Relaxed structures: Cc Cu2SiSe3(010) on F-43m CdTe(110)

2 cells of Cu2SiSe3(010) on 3 of CdTe(110), with [101] along [1-1-2]; the film is strained by +4.7% and +2.7% in the plane and −2.7% along its normal. The learned potential PET-MAD placed the film on the substrate, for up to three pairs of terminations. DFT then relaxed up to 6 Å on each side of the interface, with the rest of the substrate held and the rest of the film rigid, and the same atoms of each slab alone.

The interface (30 Cd, 32 Cu, 48 Se, 16 Si and 30 Te atoms), relaxed in r2SCAN+rVV10:
156
Lattice="4.6152 6.5269 0 -9.2304 6.5269 0 0 0 57.6" pbc="T T F"
Te -4.618 5.041 6.711
Te -0.002 5.041 6.711
Te -4.618 11.568 6.711
Cd -2.311 3.733 7.518
Cd 2.304 3.733 7.518
Cd -2.311 10.26 7.518
Cd -4.616 6.459 9.132
Cd -0.001 6.459 9.132
Cd -4.616 12.986 9.132
Te -6.926 8.105 9.26
Te -2.31 8.105 9.26
Te 2.305 8.106 9.26
Cd -2.308 3.264 11.522
Cd 2.308 3.264 11.522
Te -4.615 4.895 11.522
Te 0 4.895 11.522
Cd -2.308 9.79 11.522
Te -4.615 11.422 11.522
Cd 0 0 13.83
Te -2.308 1.632 13.83
Cd -4.615 6.527 13.83
Cd 0 6.527 13.83
Te -6.923 8.159 13.83
Te -2.308 8.159 13.83
Cd -2.308 3.264 16.137
Cd 2.308 3.264 16.137
Te -4.615 4.895 16.137
Te 0 4.895 16.137
Cd -2.308 9.79 16.137
Te -4.615 11.422 16.137
Cd 0 0 18.445
Te -2.308 1.632 18.445
Cd -4.615 6.527 18.445
Cd 0 6.527 18.445
Te -6.923 8.159 18.445
Te -2.308 8.159 18.445
Cd -2.308 3.264 20.752
Cd 2.308 3.263 20.752
Te -4.615 4.895 20.752
Te 0 4.895 20.752
Cd -2.308 9.79 20.752
Te -4.615 11.422 20.752
Cd 0 0 23.06
Te -2.308 1.632 23.06
Cd -4.615 6.527 23.06
Cd 0 6.527 23.06
Te -6.923 8.159 23.06
Te -2.308 8.159 23.06
Te 0.006 4.652 25.198
Cd -2.348 10.085 25.173
Te -4.536 4.899 25.321
Cd -2.365 3.106 25.44
Cd -6.761 9.767 25.363
Te -4.656 11.609 25.493
Te -2.298 8.186 27.393
Cd -0.08 6.107 27.527
Te -6.772 8.06 27.581
Cd -4.517 6.431 27.678
Te 1.907 8.138 27.748
Cd -0.199 0.377 27.787
Se 3.224 4.867 29.732
Se -3.643 5.115 29.827
Si -1.364 5.82 29.758
Se -1.502 8.278 29.938
Cu -6.493 8.998 29.942
Cu 0.793 9.183 29.857
Se 0.464 1.508 30.351
Si -4.488 12.453 31.046
Cu 2.047 5.864 31.595
Se -2.538 11.416 31.603
Se -0.337 5.18 31.716
Cu -4.93 5.88 31.712
Se -5.13 8.259 31.801
Se 1.812 8.307 31.848
Cu -2.856 9.047 31.784
Cu -0.661 2.855 31.981
Cu -3.966 12.007 33.418
Cu -1.667 5.674 33.621
Si -6.166 9.134 33.643
Se 0.779 1.769 33.73
Se -3.942 4.909 33.684
Se 2.958 4.9 33.686
Se -1.563 8.223 33.7
Si 0.729 9.158 33.651
Se -5.021 8.252 35.531
Se 1.901 8.252 35.531
Si -0.419 2.63 35.573
Se -0.516 4.907 35.582
Cu -5.151 5.725 35.582
Cu 1.772 5.725 35.582
Si -2.727 9.157 35.573
Se -2.824 11.434 35.582
Se 0.628 1.724 37.379
Se -1.68 8.251 37.379
Cu -6.331 9.079 37.42
Cu 0.592 9.079 37.42
Se -3.988 4.988 37.536
Se 2.935 4.988 37.536
Cu -1.713 5.818 37.492
Cu -4.021 12.344 37.492
Cu -0.538 2.464 39.332
Si -5.035 5.896 39.342
Si 1.888 5.896 39.342
Se -5.132 8.174 39.331
Se 1.791 8.174 39.331
Cu -2.845 8.991 39.332
Se -0.405 4.987 39.382
Se -2.713 11.513 39.382
Se -3.868 4.988 41.214
Se 3.055 4.988 41.214
Se 0.638 1.644 41.265
Si -1.573 5.894 41.256
Se -1.67 8.171 41.265
Cu -6.304 8.988 41.264
Cu 0.618 8.988 41.264
Si -3.88 12.421 41.256
Se -0.526 4.988 43.062
Cu -5.177 5.816 43.103
Cu 1.746 5.816 43.103
Se -2.834 11.515 43.062
Cu -0.56 2.554 43.175
Se -5.142 8.252 43.219
Se 1.781 8.252 43.219
Cu -2.867 9.081 43.175
Se -3.978 4.91 45.014
Se 2.945 4.91 45.014
Cu -1.691 5.728 45.015
Si -6.189 9.16 45.025
Si 0.734 9.16 45.025
Cu -3.999 12.254 45.015
Se 0.748 1.723 45.065
Se -1.559 8.25 45.065
Se -0.498 4.897 46.91
Se -5.005 8.254 46.884
Se 1.917 8.254 46.884
Se -2.806 11.424 46.91
Si -0.4 2.615 46.951
Cu -5.133 5.684 47.04
Cu 1.79 5.684 47.04
Si -2.708 9.142 46.951
Se 0.649 1.712 48.736
Se -1.658 8.239 48.736
Cu -6.289 9.076 48.811
Cu 0.634 9.076 48.811
Cu -1.564 5.775 48.905
Cu -3.872 12.302 48.905
Se -3.878 4.978 48.962
Se 3.045 4.978 48.962
Cu -0.915 2.913 50.065
Si -5.465 6.069 50.104
Si 1.458 6.069 50.104
Cu -3.223 9.44 50.065
Se -5.176 8.178 50.773
Se 1.747 8.179 50.773
Se -0.385 5.095 50.902
Se -2.693 11.622 50.902

The strained slab of Cc Cu2SiSe3(010) alone (32 Cu, 48 Se and 16 Si atoms), relaxed in r2SCAN+rVV10:
96
Lattice="4.6152 6.5269 0 -9.2304 6.5269 0 0 0 34.56" pbc="T T F"
Se -3.863 5.099 6.696
Se 3.06 5.1 6.698
Se 0.594 1.661 6.796
Se -1.714 8.187 6.795
Si -2.022 6.083 7.522
Cu -6.687 9.427 7.47
Cu 0.236 9.426 7.469
Si -4.329 12.611 7.524
Se -0.412 4.966 8.62
Se -2.717 11.493 8.619
Cu -0.549 2.539 8.738
Cu -5.048 5.805 8.67
Cu 1.871 5.804 8.671
Cu -2.857 9.068 8.737
Se -5.132 8.248 8.836
Se 1.79 8.247 8.836
Cu -1.671 5.706 10.523
Cu -3.978 12.231 10.52
Si -6.167 9.161 10.633
Si 0.756 9.161 10.633
Se 0.764 1.739 10.686
Se -3.96 4.918 10.66
Se 2.962 4.918 10.66
Se -1.544 8.266 10.685
Se -5.028 8.259 12.51
Se 1.895 8.259 12.51
Si -0.426 2.637 12.552
Se -0.523 4.914 12.561
Cu -5.157 5.732 12.561
Cu 1.765 5.732 12.561
Si -2.733 9.164 12.552
Se -2.831 11.441 12.561
Se 0.621 1.731 14.358
Se -1.687 8.258 14.358
Cu -6.338 9.086 14.399
Cu 0.585 9.086 14.399
Se -3.995 4.995 14.515
Se 2.928 4.995 14.515
Cu -1.72 5.824 14.471
Cu -4.028 12.351 14.471
Cu -0.544 2.471 16.311
Si -5.042 5.903 16.321
Si 1.881 5.903 16.321
Se -5.139 8.181 16.31
Se 1.784 8.181 16.31
Cu -2.852 8.998 16.311
Se -0.412 4.993 16.361
Se -2.72 11.52 16.361
Se 0.631 1.651 18.244
Se -3.875 4.995 18.193
Se 3.048 4.995 18.193
Si -1.58 5.901 18.235
Se -1.677 8.178 18.244
Cu -6.311 8.995 18.244
Cu 0.611 8.995 18.244
Si -3.887 12.428 18.235
Se -0.533 4.995 20.041
Se -2.841 11.522 20.041
Cu -5.184 5.822 20.082
Cu 1.739 5.822 20.082
Cu -0.566 2.561 20.154
Se -5.149 8.259 20.198
Se 1.774 8.259 20.198
Cu -2.874 9.088 20.154
Se 0.742 1.73 22.044
Se -3.985 4.917 21.993
Se 2.938 4.917 21.993
Cu -1.698 5.734 21.994
Se -1.566 8.257 22.044
Si -6.196 9.167 22.004
Si 0.727 9.167 22.004
Cu -4.006 12.261 21.994
Si -0.407 2.622 23.93
Se -0.505 4.904 23.889
Se -5.012 8.261 23.863
Se 1.91 8.261 23.863
Si -2.715 9.149 23.93
Se -2.813 11.43 23.889
Cu -5.139 5.691 24.019
Cu 1.783 5.691 24.019
Se 0.642 1.719 25.715
Se -1.665 8.246 25.715
Cu -6.295 9.083 25.79
Cu 0.627 9.083 25.79
Se -3.885 4.985 25.941
Se 3.038 4.985 25.941
Cu -1.571 5.782 25.884
Cu -3.879 12.308 25.884
Cu -0.922 2.92 27.044
Cu -3.23 9.447 27.044
Si -5.472 6.075 27.083
Si 1.451 6.076 27.083
Se -5.183 8.185 27.752
Se 1.74 8.185 27.752
Se -0.392 5.102 27.881
Se -2.699 11.629 27.881
